Relaxed structures: Fm-3m Li2S(110) on Pa-3 PtP2(110)

2 cells of Li2S(110) on 1 of PtP2(110), with [001] along [001]; the film is strained by +0.9% and +0.9% in the plane and −0.4% along its normal. The learned potential PET-MAD placed the film on the substrate, for up to three pairs of terminations. DFT then relaxed up to 6 Å on each side of the interface, with the rest of the substrate held and the rest of the film rigid, and the same atoms of each slab alone.

The interface (36 Li, 44 P, 22 Pt and 18 S atoms), relaxed in r2SCAN+rVV10:
120
Lattice="5.7128 0 0 0 8.0792 0 0 0 53.76" pbc="T T F"
P 3.558 0.915 7.265
P 2.208 4.768 7.977
Pt 5.606 0.213 8.232
P 3.589 3.023 8.207
Pt 0.047 3.969 8.264
P 2.197 0.078 8.868
P 5.08 6.109 9.041
Pt 2.874 6.041 9.995
P 0.661 2.872 10.146
P 5.058 1.165 10.216
Pt 2.842 2.008 10.242
P 0.617 6.07 10.885
P 3.48 4.07 11.233
Pt 5.711 4.056 12.108
P 3.477 7.157 12.093
Pt 5.712 8.055 12.134
P 2.217 0.841 12.168
P 2.228 4.04 13.011
P 5.085 2.02 13.254
Pt 2.856 2.02 14.142
P 5.085 5.171 14.142
Pt 2.856 6.059 14.142
P 0.628 6.947 14.142
P 0.628 2.02 15.03
P 3.484 0 15.274
Pt 0 0 16.162
P 3.484 3.152 16.162
Pt 0 4.04 16.162
P 2.228 4.928 16.162
P 2.228 0 17.05
P 5.085 6.059 17.294
P 5.085 1.132 18.182
Pt 2.856 2.02 18.182
P 0.628 2.908 18.182
Pt 2.856 6.059 18.182
P 0.628 6.059 19.07
P 3.484 4.04 19.314
Pt 0 0 20.202
P 2.228 0.888 20.202
Pt 0 4.04 20.202
P 3.484 7.191 20.202
P 2.228 4.04 21.09
P 5.085 2.02 21.333
Pt 2.856 2.02 22.221
P 5.085 5.171 22.221
Pt 2.856 6.059 22.221
P 0.628 6.947 22.221
P 0.628 2.02 23.109
P 3.484 0 23.353
P 3.492 3.185 24.2
Pt 5.709 4.064 24.248
P 2.229 4.962 24.279
Pt 5.712 8.064 24.253
P 2.217 8.057 25.117
P 5.078 6.066 25.47
Pt 2.856 2.016 26.135
P 5.063 1.135 26.24
P 0.626 2.9 26.203
Pt 2.821 6.106 26.356
P 0.626 6.087 27.317
P 3.555 3.976 27.443
P 2.106 1.047 28.14
Pt 0.108 3.848 28.237
Pt 5.611 0.172 28.257
P 3.404 7.349 28.432
P 2.267 3.17 29.042
Li 1.258 6.415 30.426
Li 4.001 2.378 30.674
S 5.399 4.408 30.677
Li 4.115 6.443 30.676
S 5.549 0.349 30.767
Li 1.028 2.403 30.985
S 2.631 6.392 32.633
Li 1.26 0.289 32.712
Li 4.038 0.331 32.693
S 2.629 2.344 32.744
Li 1.203 4.444 32.655
Li 3.994 4.372 32.676
S 5.486 0.336 34.672
Li 1.188 2.367 34.682
Li 4.063 2.361 34.691
S 5.481 4.388 34.654
Li 1.198 6.397 34.672
Li 4.057 6.399 34.661
Li 1.198 0.344 36.673
Li 4.055 0.344 36.673
S 2.627 2.364 36.673
Li 1.198 4.384 36.673
Li 4.055 4.384 36.673
S 2.627 6.403 36.673
S 5.483 0.344 38.667
Li 1.198 2.364 38.667
Li 4.055 2.364 38.667
S 5.483 4.384 38.667
Li 1.198 6.403 38.667
Li 4.055 6.403 38.667
Li 1.198 0.344 40.661
Li 4.055 0.344 40.661
S 2.627 2.364 40.661
Li 1.198 4.384 40.661
Li 4.055 4.384 40.661
S 2.627 6.403 40.661
S 5.482 0.344 42.627
Li 1.191 2.364 42.645
Li 4.06 2.363 42.645
S 5.482 4.384 42.627
Li 1.191 6.404 42.645
Li 4.06 6.403 42.645
Li 1.178 0.343 44.627
Li 4.061 0.343 44.624
Li 1.178 4.383 44.627
Li 4.061 4.383 44.624
S 2.623 2.364 44.67
S 2.623 6.404 44.67
Li 1.032 2.364 46.516
Li 4.211 2.365 46.516
Li 1.032 6.403 46.516
Li 4.211 6.405 46.516
S 5.478 0.343 46.584
S 5.478 4.383 46.584

The strained slab of Fm-3m Li2S(110) alone (36 Li and 18 S atoms), relaxed in r2SCAN+rVV10:
54
Lattice="5.7128 0 0 0 8.0792 0 0 0 30.24" pbc="T T F"
S 5.47 0.383 7.203
S 5.47 4.422 7.203
Li 1.023 2.404 7.271
Li 4.203 2.405 7.27
Li 1.023 6.443 7.271
Li 4.203 6.444 7.27
S 2.616 2.404 9.118
S 2.616 6.443 9.118
Li 1.173 0.383 9.161
Li 4.056 0.383 9.164
Li 1.173 4.423 9.161
Li 4.056 4.423 9.164
Li 1.182 2.403 11.142
Li 4.051 2.404 11.141
Li 1.182 6.442 11.142
Li 4.051 6.443 11.141
S 5.474 0.384 11.161
S 5.474 4.423 11.161
Li 1.19 0.383 13.126
Li 4.047 0.383 13.126
S 2.619 2.403 13.126
Li 1.19 4.423 13.126
Li 4.047 4.423 13.126
S 2.619 6.443 13.126
S 5.475 0.383 15.12
Li 1.19 2.403 15.12
Li 4.047 2.403 15.12
S 5.475 4.423 15.12
Li 1.19 6.443 15.12
Li 4.047 6.443 15.12
Li 1.19 0.383 17.114
Li 4.047 0.383 17.114
S 2.619 2.403 17.114
Li 1.19 4.423 17.114
Li 4.047 4.423 17.114
S 2.619 6.443 17.114
S 5.474 0.384 19.08
Li 1.183 2.404 19.098
Li 4.052 2.403 19.098
S 5.474 4.423 19.08
Li 1.183 6.443 19.098
Li 4.052 6.442 19.098
Li 1.17 0.383 21.08
Li 4.053 0.383 21.076
S 2.615 2.403 21.123
Li 1.17 4.422 21.08
Li 4.053 4.422 21.076
S 2.615 6.443 21.123
S 5.47 0.382 23.037
Li 1.023 2.403 22.969
Li 4.203 2.405 22.969
S 5.47 4.422 23.037
Li 1.023 6.443 22.969
Li 4.203 6.444 22.969
